Relaxed structures: Fm-3m Au(110) on R-3m KNdTe2(10-14)

11 cells of Au(110) on 3 of KNdTe2(10-14), with [3-3-2] along [20-2-1]; the film is strained by +1.1% and +0.6% in the plane and −1.1% along its normal. The learned potential PET-MAD placed the film on the substrate, for up to three pairs of terminations. DFT then relaxed up to 6 Å on each side of the interface, with the rest of the substrate held and the rest of the film rigid, and the same atoms of each slab alone.

The interface (Au88K21Nd21Te42), relaxed in r2SCAN+rVV10:
172
Lattice="0 9.6962 0 -13.7868 0 0 0 0 46.08" pbc="T T F"
Te -11.484 8.787 6.621
Te -6.888 8.787 6.621
Te -2.292 8.787 6.621
K -13.781 6.153 6.79
K -9.186 6.153 6.79
K -4.59 6.153 6.79
Te -11.488 3.461 6.948
Te -6.892 3.461 6.948
Te -2.297 3.461 6.948
Nd -13.784 1.187 7.032
Nd -9.188 1.187 7.032
Nd -4.592 1.187 7.032
Te -9.192 1.319 10.162
Te -4.596 1.319 10.162
Te -0.001 1.319 10.162
Nd -11.489 3.588 10.183
Nd -6.894 3.588 10.183
Nd -2.298 3.588 10.183
K -11.489 8.402 10.174
K -6.893 8.402 10.174
K -2.298 8.402 10.174
Te -9.196 5.808 10.315
Te -4.6 5.808 10.315
Te -0.004 5.808 10.315
Te -11.489 3.623 13.439
Te -6.893 3.623 13.439
Te -2.298 3.623 13.439
K -9.191 0.984 13.58
K -4.596 0.984 13.58
K 0 0.984 13.58
Nd -9.191 5.832 13.58
Nd -4.596 5.832 13.58
Nd 0 5.832 13.58
Te -11.489 8.041 13.721
Te -6.893 8.041 13.721
Te -2.298 8.041 13.721
Te -9.191 5.801 16.77
Te -4.596 5.801 16.77
Te 0 5.801 16.77
K -11.489 3.162 16.911
K -6.893 3.162 16.911
K -2.298 3.162 16.911
Nd -11.489 8.01 16.911
Nd -6.893 8.01 16.911
Nd -2.298 8.01 16.911
Te -9.191 0.523 17.052
Te -4.596 0.523 17.052
Te 0 0.523 17.052
Te -11.489 7.979 20.101
Te -6.893 7.979 20.101
Te -2.298 7.979 20.101
Nd -9.191 0.492 20.242
Nd -4.596 0.492 20.242
Nd 0 0.492 20.242
K -9.191 5.34 20.242
K -4.596 5.34 20.242
K 0 5.34 20.242
Te -11.489 2.701 20.383
Te -6.893 2.701 20.383
Te -2.298 2.701 20.383
Te -4.591 0.524 23.442
Te -13.77 0.527 23.452
Te -9.187 0.528 23.463
K -11.473 7.595 23.533
K -2.275 7.603 23.538
Nd -11.487 2.725 23.585
Nd -6.896 2.72 23.589
Nd -2.291 2.705 23.587
K -6.87 7.601 23.604
Te -13.784 4.932 23.677
Te -9.175 4.945 23.692
Te -4.577 4.934 23.685
Te -11.447 2.804 26.844
Te -6.873 2.826 26.799
Te -2.279 2.756 26.843
Nd -13.73 5.001 26.84
Nd -4.502 5.037 26.84
Nd -9.151 5.089 26.867
Te -11.418 7.255 26.925
Te -2.185 7.253 26.942
K -13.741 0.213 27.021
K -4.541 0.181 26.956
K -9.154 0.172 27.053
Te -6.751 7.28 27.147
Au -2.72 1.325 29.408
Au -7.741 2.157 29.393
Au -12.76 3.026 29.361
Au -10.329 7.349 29.414
Au -1.579 8.229 29.424
Au -4.008 3.875 29.547
Au -5.34 6.477 29.47
Au -6.599 9.114 29.451
Au -11.544 0.341 29.567
Au -0.296 5.652 29.633
Au -9.02 4.71 29.683
Au -0.277 0.78 30.675
Au -5.268 1.621 30.706
Au -4.043 8.771 30.689
Au -9.036 9.618 30.704
Au -10.265 2.514 30.814
Au -1.446 3.439 30.829
Au -11.562 5.184 30.85
Au -2.857 6.085 30.832
Au -12.843 7.869 30.805
Au -6.481 4.301 30.873
Au -7.862 6.964 30.86
Au -2.761 1.24 32.246
Au -7.762 2.106 32.246
Au -12.777 2.963 32.244
Au -1.54 8.31 32.246
Au -11.541 0.356 32.347
Au -3.988 3.842 32.342
Au -5.293 6.58 32.288
Au -10.314 7.436 32.25
Au -6.527 9.181 32.276
Au -9.027 4.756 32.411
Au -0.288 5.681 32.383
Au -0.279 0.798 33.676
Au -5.276 1.665 33.682
Au -10.28 2.553 33.709
Au -1.482 3.436 33.707
Au -6.492 4.328 33.711
Au -11.551 5.211 33.704
Au -2.796 6.107 33.708
Au -7.783 6.994 33.718
Au -12.79 7.872 33.707
Au -4.003 8.761 33.678
Au -9.015 9.623 33.684
Au -11.534 0.367 35.138
Au -2.76 1.248 35.138
Au -7.774 2.13 35.138
Au -12.787 3.011 35.138
Au -4.014 3.893 35.138
Au -9.027 4.774 35.138
Au -0.254 5.655 35.138
Au -5.267 6.537 35.138
Au -10.28 7.418 35.138
Au -1.507 8.3 35.138
Au -6.52 9.181 35.138
Au -0.257 0.806 36.528
Au -5.27 1.687 36.528
Au -10.283 2.569 36.528
Au -1.51 3.45 36.528
Au -6.523 4.332 36.528
Au -11.537 5.213 36.528
Au -2.763 6.095 36.528
Au -7.777 6.976 36.528
Au -12.79 7.858 36.528
Au -4.016 8.739 36.528
Au -9.03 9.62 36.528
Au -11.535 0.362 38.111
Au -2.762 1.244 38.111
Au -7.775 2.125 38.111
Au -12.789 3.007 38.111
Au -4.015 3.888 38.111
Au -9.029 4.77 38.111
Au -0.255 5.651 38.111
Au -5.269 6.533 38.111
Au -10.282 7.414 38.111
Au -1.508 8.296 38.111
Au -6.522 9.177 38.111
Au -0.254 0.804 39.339
Au -5.267 1.686 39.339
Au -10.281 2.567 39.339
Au -1.507 3.449 39.339
Au -6.521 4.33 39.339
Au -11.534 5.212 39.339
Au -2.761 6.093 39.339
Au -7.774 6.975 39.339
Au -12.788 7.856 39.339
Au -4.014 8.738 39.339
Au -9.027 9.619 39.339

The strained slab of Fm-3m Au(110) alone (Au88), relaxed in r2SCAN+rVV10:
88
Lattice="0 9.6962 0 -13.7868 0 0 0 0 23.04" pbc="T T F"
Au -11.533 0.369 6.637
Au -2.757 1.253 6.636
Au -7.771 2.135 6.637
Au -12.787 3.014 6.638
Au -4.011 3.897 6.636
Au -9.025 4.778 6.638
Au -0.252 5.658 6.637
Au -5.264 6.543 6.636
Au -10.28 7.421 6.637
Au -1.504 8.303 6.636
Au -6.517 9.187 6.636
Au -5.264 1.694 7.849
Au -10.279 2.573 7.848
Au -6.517 4.339 7.849
Au -2.758 6.1 7.849
Au -7.771 6.982 7.848
Au -4.01 8.745 7.85
Au -9.024 9.626 7.848
Au -0.251 0.81 7.85
Au -1.505 3.455 7.853
Au -11.531 5.217 7.851
Au -12.785 7.861 7.852
Au -11.529 0.368 9.43
Au -2.758 1.249 9.43
Au -7.77 2.131 9.43
Au -12.782 3.012 9.43
Au -4.01 3.894 9.43
Au -9.022 4.775 9.43
Au -0.25 5.657 9.431
Au -5.263 6.538 9.43
Au -10.276 7.42 9.43
Au -1.503 8.302 9.43
Au -6.516 9.183 9.429
Au -0.249 0.808 10.799
Au -5.263 1.689 10.799
Au -10.275 2.571 10.799
Au -1.502 3.452 10.8
Au -6.516 4.333 10.799
Au -11.529 5.215 10.799
Au -2.756 6.097 10.799
Au -7.769 6.978 10.799
Au -12.782 7.86 10.799
Au -4.009 8.741 10.799
Au -9.022 9.622 10.799
Au -11.529 0.366 12.258
Au -2.756 1.247 12.258
Au -7.769 2.128 12.258
Au -12.782 3.01 12.258
Au -4.009 3.891 12.258
Au -9.022 4.773 12.258
Au -0.249 5.654 12.258
Au -5.262 6.536 12.258
Au -10.276 7.417 12.258
Au -1.502 8.299 12.258
Au -6.516 9.18 12.258
Au -0.252 0.805 13.648
Au -5.265 1.686 13.648
Au -10.278 2.568 13.648
Au -1.505 3.449 13.648
Au -6.518 4.331 13.648
Au -11.532 5.212 13.648
Au -2.758 6.093 13.648
Au -7.772 6.975 13.648
Au -12.785 7.857 13.648
Au -4.012 8.738 13.648
Au -9.025 9.619 13.648
Au -11.53 0.361 15.231
Au -2.757 1.243 15.231
Au -7.77 2.124 15.231
Au -12.784 3.006 15.231
Au -4.01 3.887 15.231
Au -9.024 4.769 15.231
Au -0.25 5.65 15.231
Au -5.264 6.532 15.231
Au -10.277 7.413 15.231
Au -1.504 8.294 15.231
Au -6.517 9.176 15.231
Au -0.249 0.803 16.459
Au -5.263 1.685 16.459
Au -10.276 2.566 16.459
Au -1.502 3.448 16.459
Au -6.516 4.329 16.459
Au -11.529 5.211 16.459
Au -2.756 6.092 16.459
Au -7.769 6.974 16.459
Au -12.783 7.855 16.459
Au -4.009 8.737 16.459
Au -9.023 9.618 16.459
